Relaxed point defects in BaSb2O6 (P-31m)

Each is one defect in a periodic cell, named by the atoms that it adds and removes. Nearby atoms may have rearranged, and its site needn't be the most stable one. Unless it was free, the lattice is the bulk crystal's, which may come from another functional.

Sb in place of one Ba atom (Ba7O48Sb17, charge +3, atomic moments summing to 1.7 μB), loosely relaxed in r2SCAN:
72
Lattice="-5.3231 -9.2199 0 -10.6462 0 0 0 0 -11.6145" pbc="T T T"
Ba -13.282 -4.578 -11.576
Ba -7.974 -4.625 -11.579
Ba -5.357 -0.007 -11.57
O -13.889 -9.218 -9.9
O -6.338 -7.453 -9.906
O -9 -2.856 -9.861
O -11.695 -1.818 -9.913
O -11.657 -7.433 -9.834
O -14.312 -6.355 -9.85
O -9.007 -6.401 -9.841
O -11.231 -4.627 -9.845
O -5.924 -4.615 -9.84
O -3.707 -2.838 -9.838
O -6.353 -1.806 -9.844
O -3.299 -0.005 -9.849
Sb -13.306 -7.666 -8.76
Sb -7.98 -7.703 -8.755
Sb -5.307 -6.152 -8.753
Sb -10.628 -3.081 -8.758
Sb -7.995 -1.556 -8.761
Sb -2.676 -1.533 -8.757
Sb -10.633 -6.149 -8.707
Sb -5.329 -3.08 -8.706
O -6.943 -6.412 -7.652
O -12.276 -2.831 -7.664
O -7.392 -0.003 -7.663
O -14.946 -7.464 -7.638
O -9.591 -7.443 -7.599
O -12.28 -6.403 -7.602
O -10.033 -4.598 -7.603
O -4.726 -4.628 -7.598
O -6.973 -2.824 -7.603
O -9.636 -1.757 -7.644
O -4.285 -1.781 -7.601
O -2.017 -0.012 -7.644
Ba -15.963 -9.219 -5.834
Ba -13.302 -4.604 -5.824
Ba -7.974 -4.631 -5.827
Ba -5.334 -0.002 -5.826
O -11.645 -7.452 -3.983
O -6.364 -7.418 -4.007
O -9.014 -6.356 -3.978
O -11.278 -4.628 -3.982
O -5.958 -4.591 -3.977
O -3.692 -2.861 -3.983
O -6.319 -1.765 -3.982
O -1.038 -1.798 -4.016
O -8.565 0.001 -4.015
O -8.584 -9.217 -3.864
O -3.695 -6.397 -3.864
O -9.012 -2.827 -3.867
Sb -13.261 -7.714 -2.883
Sb -7.983 -7.626 -2.877
Sb -5.373 -6.12 -2.877
Sb -10.693 -3.097 -2.886
Sb -2.657 -1.592 -2.885
Sb -7.937 -1.507 -2.884
Sb -10.647 -6.147 -2.85
Sb -5.322 -3.073 -2.85
O -7.09 -9.218 -1.771
O -4.44 -7.69 -1.77
O -9.76 -1.531 -1.775
O -9.584 -7.438 -1.728
O -12.298 -6.423 -1.732
O -6.946 -6.408 -1.719
O -10.063 -4.578 -1.732
O -4.735 -4.64 -1.729
O -12.267 -2.81 -1.73
O -6.971 -2.793 -1.73
O -4.255 -1.782 -1.732
O -7.398 0 -1.728
Sb -10.643 -0.002 -0.712

Sb in place of one Ba atom (Ba7O48Sb17, charge +1), loosely relaxed in r2SCAN:
72
Lattice="-5.3231 -9.2199 0 -10.6462 0 0 0 0 -11.6145" pbc="T T T"
Ba -7.964 -4.644 -11.553
Ba -2.64 -4.574 -11.553
Ba -5.365 0 -11.553
O -13.887 -9.218 -9.929
O -11.667 -7.425 -9.86
O -6.36 -7.423 -9.928
O -9.028 -6.392 -9.863
O -3.668 -6.354 -9.862
O -11.242 -4.622 -9.862
O -5.919 -4.596 -9.863
O -8.992 -2.864 -9.862
O -3.705 -2.828 -9.861
O -6.344 -1.794 -9.861
O -1.041 -1.802 -9.93
O -3.309 0 -9.862
Sb -13.317 -7.691 -8.777
Sb -7.972 -7.687 -8.779
Sb -5.325 -6.159 -8.779
Sb -10.648 -3.059 -8.778
Sb -7.995 -1.527 -8.777
Sb -2.649 -1.532 -8.778
Sb -10.645 -6.146 -8.721
Sb -5.323 -3.073 -8.72
O -7.363 -9.219 -7.648
O -4.303 -7.451 -7.647
O -9.594 -7.434 -7.614
O -12.285 -6.413 -7.613
O -6.953 -6.396 -7.643
O -10.056 -4.592 -7.614
O -4.733 -4.627 -7.614
O -6.963 -2.806 -7.613
O -1.626 -2.817 -7.638
O -9.626 -1.766 -7.648
O -4.271 -1.786 -7.613
O -7.394 0.001 -7.636
Ba -10.654 -9.219 -5.899
Ba -7.981 -4.615 -5.897
Ba -2.658 -4.603 -5.899
Ba 0 0 -5.913
O -11.647 -7.457 -4
O -6.357 -7.428 -4.031
O -9.011 -6.359 -4.001
O -11.281 -4.626 -4.001
O -5.958 -4.595 -4
O -3.689 -2.862 -4.001
O -6.325 -1.763 -4.002
O -1.036 -1.793 -4.033
O -8.577 0.001 -4.033
O -3.688 -6.388 -3.906
O -9.01 -2.834 -3.908
O -3.27 0 -3.907
Sb -13.273 -7.708 -2.903
Sb -7.98 -7.641 -2.903
Sb -10.646 -6.148 -2.875
Sb -5.362 -6.129 -2.902
Sb -10.685 -3.091 -2.904
Sb -5.324 -3.073 -2.875
Sb -2.658 -1.58 -2.904
Sb -7.951 -1.512 -2.904
O -4.427 -7.667 -1.794
O -9.587 -7.446 -1.758
O -12.299 -6.415 -1.758
O -6.95 -6.402 -1.757
O -10.051 -4.581 -1.758
O -4.728 -4.638 -1.757
O -6.978 -2.805 -1.758
O -1.628 -2.82 -1.759
O -4.265 -1.775 -1.759
O -9.752 -1.551 -1.798
O -7.389 0 -1.759
O -1.792 0 -1.794
Sb -5.326 -9.217 -0.665

Sb in place of one Ba atom (Ba7O48Sb17, charge +2, atomic moments summing to 0.9 μB), loosely relaxed in r2SCAN:
72
Lattice="-5.3231 -9.2199 0 -10.6462 0 0 0 0 -11.6145" pbc="T T T"
Ba -13.275 -4.564 -11.548
Ba -7.964 -4.649 -11.547
Ba -5.37 -0.007 -11.548
O -13.872 -9.219 -9.907
O -6.354 -7.428 -9.912
O -14.307 -6.354 -9.855
O -8.997 -2.858 -9.868
O -11.699 -1.829 -9.914
O -3.305 -0.007 -9.859
O -11.658 -7.432 -9.836
O -9.017 -6.402 -9.844
O -11.227 -4.633 -9.847
O -5.922 -4.608 -9.842
O -3.71 -2.835 -9.839
O -6.348 -1.807 -9.846
Sb -13.307 -7.67 -8.758
Sb -7.98 -7.705 -8.764
Sb -5.306 -6.155 -8.763
Sb -10.629 -3.078 -8.764
Sb -7.994 -1.552 -8.764
Sb -2.671 -1.532 -8.76
Sb -10.633 -6.154 -8.704
Sb -5.327 -3.082 -8.704
O -6.944 -6.411 -7.653
O -12.271 -2.827 -7.654
O -7.393 -0.005 -7.65
O -14.941 -7.455 -7.637
O -9.589 -7.445 -7.593
O -12.274 -6.41 -7.591
O -10.036 -4.598 -7.6
O -4.73 -4.631 -7.592
O -6.971 -2.822 -7.597
O -9.63 -1.764 -7.645
O -4.281 -1.788 -7.595
O -2.031 -0.011 -7.642
Ba -15.967 -9.218 -5.878
Ba -13.305 -4.611 -5.857
Ba -7.975 -4.624 -5.856
Ba -5.327 -0.001 -5.856
O -11.645 -7.454 -3.981
O -6.362 -7.42 -4.007
O -9.013 -6.355 -3.977
O -11.281 -4.626 -3.98
O -5.958 -4.592 -3.977
O -3.689 -2.863 -3.981
O -6.32 -1.763 -3.979
O -1.036 -1.794 -4.011
O -8.57 0 -4.011
O -8.587 -9.218 -3.868
O -3.693 -6.395 -3.868
O -9.011 -2.829 -3.869
Sb -13.263 -7.712 -2.88
Sb -7.983 -7.63 -2.876
Sb -5.369 -6.122 -2.876
Sb -10.69 -3.095 -2.881
Sb -2.658 -1.588 -2.882
Sb -7.941 -1.509 -2.88
Sb -10.647 -6.146 -2.849
Sb -5.321 -3.073 -2.849
O -7.095 -9.218 -1.768
O -4.438 -7.686 -1.766
O -9.76 -1.531 -1.77
O -9.586 -7.442 -1.73
O -12.299 -6.419 -1.732
O -6.947 -6.406 -1.725
O -10.058 -4.579 -1.731
O -4.729 -4.639 -1.73
O -6.973 -2.799 -1.73
O -1.623 -2.812 -1.732
O -4.258 -1.779 -1.732
O -7.395 0.001 -1.729
Sb -5.325 -9.215 -0.676

One Ba vacancy (Ba15O96Sb32, charge -2), loosely relaxed in r2SCAN:
143
Lattice="10.6462 9.2199 0 -10.6462 9.2199 0 0 9.2199 11.6145" pbc="T T T"
Ba -2.634 4.545 0.002
Ba -5.401 9.219 0
Ba 0.001 9.219 0
Ba 5.402 9.219 -0.001
Ba -2.633 13.896 0.003
O -0.601 4.619 1.783
O -3.683 6.372 1.784
O 1.637 6.388 1.777
O -6.344 7.427 1.785
O -1.022 7.446 1.781
O 4.3 7.452 1.789
O -8.537 9.221 1.782
O -3.276 9.22 1.767
O 2.047 9.22 1.783
O -6.341 11.013 1.785
O -1.02 10.993 1.783
O 4.302 10.988 1.789
O 9.594 11.041 1.788
O 6.947 12.049 1.793
O -3.68 12.07 1.785
O 1.639 12.053 1.779
O -5.939 13.838 1.794
O -0.6 13.82 1.785
O 4.708 13.823 1.794
O -3.701 15.613 1.793
O -1.054 16.617 1.787
O 7.303 9.221 1.861
O -8.972 12.118 1.853
O 1.673 15.544 1.854
Sb -0.008 3.056 2.904
Sb 0.002 6.141 2.903
Sb -2.665 7.683 2.89
Sb 2.662 7.681 2.898
Sb -7.992 10.741 2.903
Sb -2.664 10.757 2.891
Sb 2.664 10.758 2.899
Sb 8.006 10.756 2.912
Sb -5.324 12.297 2.908
Sb 0.004 12.299 2.905
Sb 5.326 12.288 2.914
Sb -5.321 15.373 2.914
Sb -0.009 15.385 2.905
Sb 5.32 15.365 2.907
Sb -2.641 16.905 2.912
Sb 2.653 16.921 2.905
O 0.587 4.612 4.035
O -1.635 6.398 4.019
O 3.684 6.391 4.029
O -4.291 7.445 4.02
O 1.027 7.444 4.019
O -2.053 9.219 4.009
O 3.268 9.219 4.021
O -4.289 10.997 4.021
O 1.03 10.997 4.021
O 6.36 11.015 4.043
O -6.944 12.031 4.037
O -1.634 12.041 4.021
O 3.685 12.049 4.03
O -4.718 13.83 4.035
O 0.588 13.83 4.037
O 5.927 13.833 4.034
O 3.7 15.629 4.038
O -4.287 16.648 4.043
O 1.026 16.664 4.044
O 1.028 20.218 4.044
O 9.011 12.059 4.065
O -1.636 15.602 4.066
O -2.048 18.44 4.051
O 3.273 18.441 4.062
Ba -5.322 9.221 5.807
Ba -0.007 9.219 5.818
Ba 5.324 9.22 5.807
Ba -7.997 13.814 5.8
Ba -2.648 13.814 5.813
Ba 2.65 13.844 5.801
Ba 7.999 13.844 5.814
Ba 0.009 18.441 5.796
O 1.637 12.057 7.548
O -9.008 15.599 7.549
O -1.025 7.441 7.57
O -3.272 9.218 7.551
O 2.05 9.218 7.562
O -1.026 10.997 7.567
O 4.288 11.012 7.571
O -3.7 12.029 7.576
O -5.925 13.827 7.58
O -0.585 13.83 7.577
O 4.72 13.83 7.579
O -3.681 15.609 7.585
O 1.637 15.618 7.594
O 6.948 15.627 7.577
O -6.356 16.645 7.571
O -1.026 16.664 7.594
O 4.293 16.663 7.593
O -3.266 18.439 7.593
O 2.055 18.44 7.605
O -1.027 20.215 7.595
O 4.291 20.215 7.593
O -3.683 21.268 7.585
O 1.635 21.261 7.594
O -0.586 23.048 7.579
Sb -2.651 10.738 8.708
Sb 2.642 10.753 8.701
Sb -5.32 12.294 8.706
Sb 0.01 12.274 8.708
Sb 5.321 12.287 8.7
Sb -5.323 15.37 8.7
Sb -0.001 15.361 8.708
Sb 5.327 15.363 8.706
Sb -8.003 16.903 8.701
Sb -2.661 16.901 8.715
Sb 2.667 16.903 8.723
Sb 7.996 16.919 8.71
Sb -2.662 19.978 8.716
Sb 2.666 19.977 8.723
Sb -0.002 21.517 8.71
Sb 0.011 24.603 8.71
O 1.054 11.039 9.824
O 3.701 12.047 9.82
O -1.672 12.116 9.758
O -4.705 13.836 9.82
O 0.603 13.838 9.828
O 5.94 13.821 9.82
O 8.975 15.542 9.761
O -6.943 15.61 9.821
O -1.636 15.607 9.835
O 3.684 15.591 9.829
O -9.59 16.617 9.826
O 6.345 16.646 9.829
O -4.299 16.671 9.825
O 1.023 16.665 9.831
O -7.301 18.438 9.752
O -2.046 18.44 9.831
O 3.278 18.44 9.847
O 8.541 18.44 9.83
O -4.3 20.207 9.825
O 1.022 20.213 9.832
O 6.344 20.231 9.828
O -1.637 21.272 9.836
O 3.683 21.288 9.83
O 0.603 23.039 9.83
Ba 2.636 13.765 11.61
Ba 2.635 23.116 11.612
